Relaxed structures: F-43m BN(100) on P4/nmm SrHCl(001)

10 cells of BN(100) on 4 of SrHCl(001), with [02-1] along [100]; the film is strained by +1.2% and +1.2% in the plane and −0.5% along its normal. The learned potential PET-MAD placed the film on the substrate, for up to three pairs of terminations. DFT then relaxed up to 6 Å on each side of the interface, with the rest of the substrate held and the rest of the film rigid, and the same atoms of each slab alone.

The interface (80 B, 24 Cl, 24 H, 80 N and 24 Sr atoms), relaxed in r2SCAN+rVV10:
232
Lattice="8.1691 0 0 0 8.1691 0 0 0 50.4" pbc="T T F"
Cl 2.045 0.005 7.43
Cl 6.129 0.005 7.43
Cl 2.045 4.089 7.43
Cl 6.129 4.089 7.43
Sr 0.003 2.046 8.543
Sr 4.088 2.046 8.543
Sr 0.003 6.13 8.543
Sr 4.088 6.13 8.543
H 0.001 0.001 9.948
H 4.085 0.001 9.948
H 2.04 2.044 9.947
H 6.125 2.044 9.947
H 0.001 4.086 9.948
H 4.085 4.086 9.948
H 2.04 6.129 9.947
H 6.125 6.129 9.947
Sr 2.041 0.002 11.342
Sr 6.126 0.002 11.342
Sr 2.041 4.087 11.342
Sr 6.126 4.087 11.342
Cl 0 2.042 12.395
Cl 4.085 2.042 12.395
Cl 0 6.127 12.395
Cl 4.085 6.127 12.395
Cl 2.042 0 14.451
Cl 6.127 0 14.451
Cl 2.042 4.085 14.451
Cl 6.127 4.085 14.451
Sr 0 2.042 15.485
Sr 4.085 2.042 15.485
Sr 0 6.127 15.485
Sr 4.085 6.127 15.485
H 0 0 16.894
H 4.085 0 16.894
H 2.042 2.042 16.894
H 6.127 2.042 16.894
H 0 4.085 16.894
H 4.085 4.085 16.894
H 2.042 6.127 16.894
H 6.127 6.127 16.894
Sr 2.042 0 18.302
Sr 6.127 0 18.302
Sr 2.042 4.085 18.302
Sr 6.127 4.085 18.302
Cl 0 2.042 19.337
Cl 4.085 2.042 19.337
Cl 0 6.127 19.337
Cl 4.085 6.127 19.337
Cl 2.042 0 21.393
Cl 6.127 0 21.393
Cl 2.042 4.085 21.393
Cl 6.127 4.085 21.393
Sr 0 2.043 22.401
Sr 4.085 2.043 22.42
Sr 0 6.127 22.419
Sr 4.085 6.127 22.435
H 0.002 0.016 23.815
H 4.088 0.012 23.808
H 2.026 2.045 23.815
H 6.143 2.04 23.815
H 4.082 4.072 23.808
H 8.167 4.069 23.815
H 2.029 6.129 23.808
H 6.14 6.125 23.808
Sr 2.037 0.015 25.203
Sr 6.142 0.006 25.21
Sr 2.027 4.079 25.21
Sr 6.132 4.069 25.205
Cl 4.085 2.041 26.25
Cl 4.084 6.126 26.153
Cl 8.168 6.127 26.254
Cl 0.001 2.043 26.372
N 2.462 1.227 29.014
N 5.721 2.89 29.013
N 0.847 4.505 29.012
N 4.093 6.141 29.027
N 7.338 7.782 29.012
B 2.143 0.285 29.936
B 7.672 0.562 29.922
B 5.407 1.935 29.924
B 2.775 2.183 29.922
B 0.511 3.557 29.923
B 6.042 3.833 29.932
B 3.776 5.193 29.939
B 1.146 5.458 29.931
B 7.04 6.828 29.93
B 4.408 7.089 29.94
N 0.821 0.419 30.76
N 6.542 1.246 30.76
N 4.09 2.058 30.761
N 1.64 2.87 30.759
N 7.361 3.697 30.761
N 4.911 4.51 30.77
N 2.459 5.325 30.771
N 0.008 6.142 30.759
N 5.727 6.957 30.769
N 3.276 7.775 30.772
B 6.119 0.021 31.672
B 3.701 0.827 31.674
B 1.216 1.653 31.669
B 6.969 2.462 31.67
B 4.485 3.289 31.672
B 2.066 4.093 31.673
B 7.754 4.923 31.671
B 5.336 5.728 31.677
B 2.85 6.556 31.677
B 0.433 7.361 31.671
N 4.911 0.424 32.571
N 2.458 1.241 32.567
N 0.008 2.057 32.569
N 5.727 2.874 32.567
N 3.276 3.69 32.571
N 0.824 4.508 32.568
N 6.545 5.325 32.572
N 4.093 6.142 32.571
N 1.641 6.959 32.573
N 7.362 7.776 32.566
B 2.05 0.015 33.466
B 7.769 0.832 33.466
B 5.318 1.649 33.466
B 2.867 2.466 33.466
B 0.416 3.283 33.466
B 6.135 4.1 33.466
B 3.684 4.917 33.466
B 1.233 5.734 33.466
B 6.952 6.551 33.466
B 4.501 7.367 33.466
N 0.825 0.424 34.364
N 6.543 1.241 34.364
N 4.093 2.058 34.364
N 1.642 2.874 34.364
N 7.36 3.691 34.364
N 4.909 4.508 34.364
N 2.459 5.325 34.364
N 0.008 6.142 34.364
N 5.726 6.959 34.364
N 3.276 7.776 34.364
B 6.135 0.015 35.262
B 3.684 0.832 35.262
B 1.233 1.649 35.262
B 6.952 2.466 35.262
B 4.501 3.283 35.262
B 2.05 4.1 35.262
B 7.769 4.917 35.262
B 5.318 5.734 35.262
B 2.867 6.551 35.262
B 0.416 7.367 35.262
N 4.909 0.424 36.159
N 2.459 1.241 36.159
N 0.008 2.058 36.159
N 5.726 2.874 36.159
N 3.276 3.691 36.159
N 0.825 4.508 36.159
N 6.543 5.325 36.159
N 4.093 6.142 36.159
N 1.642 6.959 36.159
N 7.36 7.776 36.159
B 2.05 0.015 37.057
B 7.769 0.832 37.057
B 5.318 1.649 37.057
B 2.867 2.466 37.057
B 0.416 3.283 37.057
B 6.135 4.1 37.057
B 3.684 4.917 37.057
B 1.233 5.734 37.057
B 6.952 6.551 37.057
B 4.501 7.367 37.057
N 0.825 0.424 37.955
N 6.543 1.241 37.955
N 4.093 2.058 37.955
N 1.642 2.874 37.955
N 7.36 3.691 37.955
N 4.909 4.508 37.955
N 2.459 5.325 37.955
N 0.008 6.142 37.955
N 5.726 6.959 37.955
N 3.276 7.776 37.955
B 6.135 0.015 38.852
B 3.684 0.832 38.852
B 1.233 1.649 38.852
B 6.952 2.466 38.852
B 4.501 3.283 38.852
B 2.05 4.1 38.852
B 7.769 4.917 38.852
B 5.318 5.734 38.852
B 2.867 6.551 38.852
B 0.416 7.367 38.852
N 2.459 1.24 39.747
N 5.726 2.874 39.747
N 0.825 4.508 39.747
N 4.093 6.142 39.747
N 7.36 7.776 39.747
N 4.91 0.424 39.756
N 0.008 2.058 39.756
N 3.276 3.691 39.756
N 6.543 5.325 39.756
N 1.642 6.959 39.756
B 2.058 0.037 40.633
B 7.763 0.811 40.632
B 5.325 1.671 40.633
B 2.861 2.445 40.632
B 0.424 3.305 40.633
B 6.129 4.079 40.632
B 3.692 4.939 40.633
B 1.228 5.712 40.632
B 6.959 6.573 40.633
B 4.495 7.346 40.632
N 0.825 0.423 41.551
N 6.544 1.24 41.552
N 4.093 2.057 41.551
N 1.642 2.874 41.552
N 7.36 3.691 41.551
N 4.91 4.508 41.552
N 2.459 5.325 41.551
N 0.009 6.142 41.552
N 5.726 6.959 41.551
N 3.276 7.776 41.552
B 5.857 0.108 42.369
B 3.961 0.741 42.368
B 0.955 1.742 42.369
B 7.228 2.374 42.368
B 4.223 3.376 42.369
B 2.327 4.008 42.368
B 7.491 5.01 42.369
B 5.594 5.642 42.368
B 2.589 6.644 42.369
B 0.693 7.276 42.368
N 4.91 0.427 43.314
N 0.009 2.061 43.314
N 3.276 3.695 43.314
N 6.544 5.329 43.314
N 1.642 6.963 43.314

The strained slab of F-43m BN(100) alone (80 B and 80 N atoms), relaxed in r2SCAN+rVV10:
160
Lattice="8.1691 0 0 0 8.1691 0 0 0 28" pbc="T T F"
N 0.828 4.509 6.85
N 2.458 1.239 6.858
N 5.728 2.874 6.859
N 4.091 6.14 6.852
N 7.359 7.773 6.858
B 2.142 0.289 7.772
B 7.675 0.553 7.772
B 5.412 1.925 7.774
B 2.772 2.189 7.773
B 0.511 3.56 7.764
B 6.045 3.823 7.773
B 3.776 5.19 7.767
B 1.143 5.457 7.764
B 7.043 6.824 7.773
B 4.407 7.087 7.768
N 0.825 0.422 8.608
N 6.544 1.239 8.611
N 4.091 2.057 8.606
N 1.639 2.876 8.609
N 7.365 3.686 8.604
N 4.907 4.506 8.605
N 2.458 5.324 8.603
N 0.012 6.14 8.604
N 5.723 6.959 8.607
N 3.276 7.773 8.607
B 6.118 0.018 9.518
B 3.7 0.825 9.515
B 1.217 1.654 9.516
B 6.971 2.459 9.518
B 4.486 3.287 9.516
B 2.067 4.096 9.517
B 7.751 4.921 9.512
B 5.336 5.725 9.514
B 2.851 6.552 9.515
B 0.434 7.359 9.515
N 4.908 0.423 10.415
N 2.459 1.24 10.411
N 0.01 2.056 10.416
N 5.727 2.873 10.412
N 3.276 3.69 10.414
N 0.822 4.508 10.41
N 6.545 5.324 10.415
N 4.095 6.141 10.41
N 1.643 6.958 10.414
N 7.362 7.775 10.411
B 2.051 0.014 11.309
B 7.769 0.831 11.309
B 5.318 1.648 11.309
B 2.868 2.465 11.309
B 0.417 3.282 11.309
B 6.135 4.099 11.309
B 3.684 4.916 11.309
B 1.234 5.733 11.309
B 6.952 6.55 11.309
B 4.501 7.367 11.309
N 0.825 0.423 12.207
N 6.544 1.24 12.207
N 4.093 2.057 12.207
N 1.642 2.874 12.207
N 7.361 3.691 12.207
N 4.91 4.507 12.207
N 2.459 5.324 12.207
N 0.008 6.141 12.207
N 5.727 6.958 12.207
N 3.276 7.775 12.207
B 6.135 0.014 13.105
B 3.684 0.831 13.105
B 1.234 1.648 13.105
B 6.952 2.465 13.105
B 4.501 3.282 13.105
B 2.051 4.099 13.105
B 7.769 4.916 13.105
B 5.318 5.733 13.105
B 2.868 6.55 13.105
B 0.417 7.367 13.105
N 4.91 0.423 14.002
N 2.459 1.24 14.002
N 0.008 2.057 14.002
N 5.727 2.874 14.002
N 3.276 3.691 14.002
N 0.825 4.507 14.002
N 6.544 5.324 14.002
N 4.093 6.141 14.002
N 1.642 6.958 14.002
N 7.361 7.775 14.002
B 2.051 0.014 14.9
B 7.769 0.831 14.9
B 5.318 1.648 14.9
B 2.868 2.465 14.9
B 0.417 3.282 14.9
B 6.135 4.099 14.9
B 3.684 4.916 14.9
B 1.234 5.733 14.9
B 6.952 6.55 14.9
B 4.501 7.367 14.9
N 0.825 0.423 15.798
N 6.544 1.24 15.798
N 4.093 2.057 15.798
N 1.642 2.874 15.798
N 7.361 3.691 15.798
N 4.91 4.507 15.798
N 2.459 5.324 15.798
N 0.008 6.141 15.798
N 5.727 6.958 15.798
N 3.276 7.775 15.798
B 6.135 0.014 16.696
B 3.684 0.831 16.696
B 1.234 1.648 16.696
B 6.952 2.465 16.696
B 4.501 3.282 16.696
B 2.051 4.099 16.696
B 7.769 4.916 16.696
B 5.318 5.733 16.696
B 2.868 6.55 16.696
B 0.417 7.367 16.696
N 4.91 0.423 17.599
N 2.459 1.239 17.59
N 0.008 2.057 17.599
N 5.726 2.873 17.59
N 3.276 3.691 17.599
N 0.825 4.507 17.59
N 6.544 5.324 17.599
N 4.093 6.141 17.59
N 1.642 6.958 17.599
N 7.36 7.775 17.59
B 2.058 0.036 18.476
B 7.763 0.81 18.475
B 5.326 1.67 18.476
B 2.862 2.444 18.475
B 0.424 3.304 18.476
B 6.129 4.078 18.475
B 3.692 4.938 18.476
B 1.228 5.711 18.475
B 6.959 6.572 18.476
B 4.495 7.345 18.475
N 0.825 0.422 19.394
N 6.544 1.24 19.395
N 4.093 2.056 19.394
N 1.643 2.873 19.395
N 7.361 3.69 19.394
N 4.91 4.507 19.395
N 2.459 5.324 19.394
N 0.009 6.141 19.395
N 5.727 6.958 19.394
N 3.276 7.775 19.395
B 5.857 0.107 20.212
B 3.961 0.74 20.211
B 0.956 1.741 20.212
B 7.228 2.374 20.211
B 4.223 3.375 20.212
B 2.327 4.007 20.211
B 7.491 5.009 20.212
B 5.595 5.641 20.211
B 2.59 6.643 20.212
B 0.693 7.275 20.211
N 4.91 0.426 21.157
N 0.009 2.06 21.157
N 3.276 3.694 21.157
N 6.544 5.328 21.157
N 1.643 6.962 21.157

The interface (80 B, 24 Cl, 24 H, 80 N and 24 Sr atoms), relaxed in r2SCAN+rVV10:
232
Lattice="8.1691 0 0 0 8.1691 0 0 0 48" pbc="T T F"
Cl 2.045 0.005 6.705
Cl 6.129 0.005 6.705
Cl 2.045 4.089 6.705
Cl 6.129 4.089 6.705
Sr 0.003 2.046 7.819
Sr 4.088 2.046 7.819
Sr 0.003 6.13 7.819
Sr 4.088 6.13 7.819
H 0.001 0.001 9.223
H 4.085 0.001 9.223
H 2.04 2.044 9.222
H 6.125 2.044 9.222
H 0.001 4.086 9.223
H 4.085 4.086 9.223
H 2.04 6.129 9.222
H 6.125 6.129 9.222
Sr 2.041 0.002 10.618
Sr 6.126 0.002 10.618
Sr 2.041 4.087 10.618
Sr 6.126 4.087 10.618
Cl 0 2.042 11.67
Cl 4.085 2.042 11.67
Cl 0 6.127 11.67
Cl 4.085 6.127 11.67
Cl 2.042 0 13.726
Cl 6.127 0 13.726
Cl 2.042 4.085 13.726
Cl 6.127 4.085 13.726
Sr 0 2.042 14.761
Sr 4.085 2.042 14.761
Sr 0 6.127 14.761
Sr 4.085 6.127 14.761
H 0 0 16.169
H 4.085 0 16.169
H 2.042 2.042 16.169
H 6.127 2.042 16.169
H 0 4.085 16.169
H 4.085 4.085 16.169
H 2.042 6.127 16.169
H 6.127 6.127 16.169
Sr 2.042 0 17.578
Sr 6.127 0 17.578
Sr 2.042 4.085 17.578
Sr 6.127 4.085 17.578
Cl 0 2.042 18.612
Cl 4.085 2.042 18.612
Cl 0 6.127 18.612
Cl 4.085 6.127 18.612
Cl 2.042 0 20.669
Cl 6.127 0 20.669
Cl 2.042 4.085 20.669
Cl 6.127 4.085 20.669
Sr 4.076 2.038 21.708
Sr 8.165 2.032 21.668
Sr 0.002 6.12 21.708
Sr 4.082 6.127 21.692
H 8.168 0.014 23.096
H 2.001 2.038 23.099
H 6.143 2.031 23.091
H 8.165 4.038 23.095
H 4.076 4.086 23.073
H 2.045 6.121 23.073
H 6.127 6.116 23.068
H 4.081 8.166 23.067
Sr 2.039 4.088 24.476
Sr 6.108 4.075 24.454
Sr 6.118 8.145 24.471
Sr 2.046 8.162 24.488
Cl 4.057 2.035 25.439
Cl 0.012 6.086 25.438
Cl 4.095 6.151 25.48
Cl 8.125 1.994 25.656
B 7.928 1.474 28.094
B 3.03 3.068 28.191
B 6.284 4.712 28.203
B 1.366 6.349 28.193
B 4.643 7.976 28.179
N 3.441 0.212 28.572
N 0.942 1.04 28.572
N 6.723 1.841 28.572
N 4.229 2.678 28.603
N 1.818 3.479 28.554
N 7.491 4.308 28.573
N 5.076 5.108 28.581
N 2.576 5.947 28.572
N 0.169 6.755 28.597
N 5.854 7.581 28.559
B 6.293 0.642 29.465
B 3.834 1.444 29.48
B 1.377 2.247 29.464
B 7.1 3.064 29.471
B 4.65 3.89 29.487
B 2.199 4.713 29.469
B 7.918 5.534 29.479
B 5.466 6.346 29.47
B 3.01 7.165 29.474
B 0.557 7.994 29.475
N 7.5 0.208 30.385
N 5.063 1.047 30.382
N 2.599 1.836 30.383
N 0.163 2.683 30.379
N 5.872 3.47 30.389
N 3.426 4.32 30.385
N 0.969 5.102 30.384
N 6.697 5.955 30.383
N 4.237 6.74 30.378
N 1.793 7.589 30.383
B 2.196 0.625 31.282
B 7.915 1.444 31.277
B 5.466 2.259 31.282
B 3.012 3.077 31.279
B 0.564 3.892 31.279
B 6.283 4.713 31.28
B 3.83 5.53 31.281
B 1.381 6.348 31.278
B 7.099 7.167 31.281
B 4.649 7.98 31.278
N 3.422 0.218 32.176
N 0.972 1.035 32.176
N 6.69 1.852 32.176
N 4.239 2.669 32.176
N 1.789 3.486 32.176
N 7.507 4.303 32.176
N 5.056 5.12 32.176
N 2.606 5.937 32.176
N 0.155 6.754 32.176
N 5.873 7.571 32.176
B 6.282 0.627 33.074
B 3.831 1.444 33.074
B 1.38 2.261 33.074
B 7.099 3.078 33.074
B 4.648 3.894 33.074
B 2.197 4.711 33.074
B 7.915 5.528 33.074
B 5.465 6.345 33.074
B 3.014 7.162 33.074
B 0.563 7.979 33.074
N 7.507 0.218 33.972
N 5.056 1.035 33.972
N 2.606 1.852 33.972
N 0.155 2.669 33.972
N 5.873 3.486 33.972
N 3.422 4.303 33.972
N 0.972 5.12 33.972
N 6.69 5.937 33.972
N 4.239 6.754 33.972
N 1.789 7.571 33.972
B 2.197 0.627 34.869
B 7.915 1.444 34.869
B 5.465 2.261 34.869
B 3.014 3.078 34.869
B 0.563 3.894 34.869
B 6.282 4.711 34.869
B 3.831 5.528 34.869
B 1.38 6.345 34.869
B 7.099 7.162 34.869
B 4.648 7.979 34.869
N 3.422 0.218 35.767
N 0.972 1.035 35.767
N 6.69 1.852 35.767
N 4.239 2.669 35.767
N 1.789 3.486 35.767
N 7.507 4.303 35.767
N 5.056 5.12 35.767
N 2.606 5.937 35.767
N 0.155 6.754 35.767
N 5.873 7.571 35.767
B 6.282 0.627 36.665
B 3.831 1.444 36.665
B 1.38 2.261 36.665
B 7.099 3.078 36.665
B 4.648 3.894 36.665
B 2.197 4.711 36.665
B 7.915 5.528 36.665
B 5.465 6.345 36.665
B 3.014 7.162 36.665
B 0.563 7.979 36.665
N 7.507 0.218 37.562
N 5.056 1.035 37.562
N 2.606 1.852 37.562
N 0.155 2.669 37.562
N 5.873 3.486 37.562
N 3.422 4.303 37.562
N 0.972 5.12 37.562
N 6.69 5.937 37.562
N 4.239 6.754 37.562
N 1.789 7.571 37.562
B 2.198 0.627 38.447
B 7.916 1.444 38.445
B 5.465 2.261 38.447
B 3.015 3.078 38.445
B 0.564 3.895 38.447
B 6.282 4.712 38.445
B 3.832 5.529 38.447
B 1.381 6.345 38.445
B 7.099 7.163 38.447
B 4.649 7.979 38.445
N 3.437 0.213 39.348
N 0.958 1.04 39.349
N 6.705 1.847 39.348
N 4.226 2.674 39.349
N 1.804 3.481 39.348
N 7.493 4.308 39.349
N 5.071 5.115 39.348
N 2.592 5.942 39.349
N 0.17 6.749 39.348
N 5.859 7.576 39.349
B 6.283 0.628 40.252
B 3.832 1.444 40.253
B 1.382 2.262 40.252
B 7.099 3.078 40.253
B 4.649 3.896 40.252
B 2.198 4.712 40.253
B 7.917 5.53 40.252
B 5.465 6.345 40.253
B 3.015 7.164 40.252
B 0.564 7.979 40.253
N 7.501 0.203 41.151
N 5.063 1.052 41.153
N 2.6 1.837 41.151
N 0.161 2.686 41.153
N 5.867 3.47 41.151
N 3.429 4.32 41.153
N 0.966 5.104 41.151
N 6.697 5.954 41.153
N 4.234 6.738 41.151
N 1.795 7.587 41.153
B 2.196 0.628 41.522
B 5.463 2.262 41.522
B 0.562 3.896 41.522
B 3.829 5.53 41.522
B 7.097 7.164 41.522

The strained slab of F-43m BN(100) alone (80 B and 80 N atoms), relaxed in r2SCAN+rVV10:
160
Lattice="8.1691 0 0 0 8.1691 0 0 0 26.88" pbc="T T F"
B 7.866 1.386 6.761
B 2.959 3.021 6.758
B 6.23 4.652 6.755
B 1.325 6.284 6.762
B 4.591 7.919 6.764
N 6.66 1.788 7.15
N 4.164 2.62 7.149
N 1.752 3.421 7.146
N 7.435 4.25 7.143
N 5.024 5.053 7.144
N 2.53 5.882 7.15
N 3.386 0.152 7.152
N 0.902 0.984 7.151
N 0.12 6.685 7.152
N 5.796 7.518 7.152
B 6.228 0.569 8.047
B 3.778 1.386 8.048
B 1.328 2.204 8.049
B 7.047 3.021 8.047
B 4.597 3.837 8.048
B 2.143 4.65 8.049
B 7.859 5.466 8.049
B 5.409 6.282 8.048
B 2.959 7.101 8.049
B 0.51 7.92 8.048
N 7.448 0.146 8.957
N 5.008 0.991 8.959
N 2.549 1.78 8.959
N 0.106 2.625 8.959
N 5.817 3.412 8.959
N 3.376 4.26 8.957
N 0.913 5.047 8.958
N 6.64 5.894 8.96
N 4.182 6.682 8.959
N 1.74 7.528 8.959
B 2.146 0.569 9.857
B 7.864 1.384 9.855
B 5.413 2.202 9.857
B 2.963 3.021 9.854
B 0.512 3.835 9.856
B 6.23 4.652 9.855
B 3.78 5.469 9.856
B 1.329 6.286 9.855
B 7.047 7.104 9.857
B 4.596 7.921 9.856
N 3.37 0.158 10.752
N 0.92 0.974 10.752
N 6.638 1.791 10.752
N 4.187 2.608 10.752
N 1.736 3.425 10.752
N 7.455 4.242 10.752
N 5.004 5.059 10.752
N 2.553 5.876 10.752
N 0.103 6.693 10.752
N 5.821 7.51 10.752
B 6.229 0.566 11.65
B 3.779 1.383 11.65
B 1.328 2.2 11.65
B 7.046 3.017 11.65
B 4.596 3.834 11.65
B 2.145 4.651 11.65
B 7.863 5.467 11.65
B 5.413 6.284 11.65
B 2.962 7.101 11.65
B 0.511 7.918 11.65
N 7.455 0.158 12.548
N 5.004 0.974 12.548
N 2.553 1.791 12.548
N 0.103 2.608 12.548
N 5.821 3.425 12.548
N 3.37 4.242 12.548
N 0.92 5.059 12.548
N 6.638 5.876 12.548
N 4.187 6.693 12.548
N 1.736 7.51 12.548
B 2.145 0.566 13.446
B 7.863 1.383 13.446
B 5.413 2.2 13.446
B 2.962 3.017 13.446
B 0.511 3.834 13.446
B 6.229 4.651 13.446
B 3.779 5.467 13.446
B 1.328 6.284 13.446
B 7.046 7.101 13.446
B 4.596 7.918 13.446
N 3.37 0.158 14.343
N 0.92 0.974 14.343
N 6.638 1.791 14.343
N 4.187 2.608 14.343
N 1.736 3.425 14.343
N 7.455 4.242 14.343
N 5.004 5.059 14.343
N 2.553 5.876 14.343
N 0.103 6.693 14.343
N 5.821 7.51 14.343
B 6.229 0.566 15.241
B 3.779 1.383 15.241
B 1.328 2.2 15.241
B 7.046 3.017 15.241
B 4.596 3.834 15.241
B 2.145 4.651 15.241
B 7.863 5.467 15.241
B 5.413 6.284 15.241
B 2.962 7.101 15.241
B 0.511 7.918 15.241
N 7.455 0.158 16.139
N 5.004 0.974 16.139
N 2.553 1.791 16.139
N 0.103 2.608 16.139
N 5.821 3.425 16.139
N 3.37 4.242 16.139
N 0.92 5.059 16.139
N 6.638 5.876 16.139
N 4.187 6.693 16.139
N 1.736 7.51 16.139
B 2.146 0.567 17.023
B 7.864 1.383 17.021
B 5.413 2.2 17.023
B 2.963 3.017 17.021
B 0.512 3.834 17.023
B 6.23 4.651 17.021
B 3.779 5.468 17.023
B 1.329 6.285 17.021
B 7.047 7.102 17.023
B 4.596 7.918 17.021
N 3.385 0.153 17.925
N 0.906 0.98 17.925
N 6.653 1.786 17.925
N 4.173 2.614 17.925
N 1.751 3.42 17.925
N 7.441 4.247 17.925
N 5.019 5.054 17.925
N 2.539 5.881 17.925
N 0.117 6.688 17.925
N 5.807 7.515 17.925
B 6.231 0.568 18.828
B 3.78 1.383 18.829
B 1.329 2.201 18.828
B 7.047 3.017 18.829
B 4.597 3.835 18.828
B 2.146 4.651 18.829
B 7.865 5.469 18.828
B 5.413 6.285 18.829
B 2.963 7.103 18.828
B 0.512 7.918 18.829
N 7.449 0.142 19.728
N 5.01 0.991 19.729
N 2.548 1.776 19.728
N 0.109 2.625 19.729
N 5.815 3.41 19.728
N 3.377 4.259 19.729
N 0.914 5.043 19.728
N 6.644 5.893 19.729
N 4.181 6.677 19.728
N 1.743 7.527 19.729
B 2.143 0.568 20.099
B 5.411 2.201 20.099
B 0.51 3.835 20.099
B 3.777 5.469 20.099
B 7.045 7.103 20.099
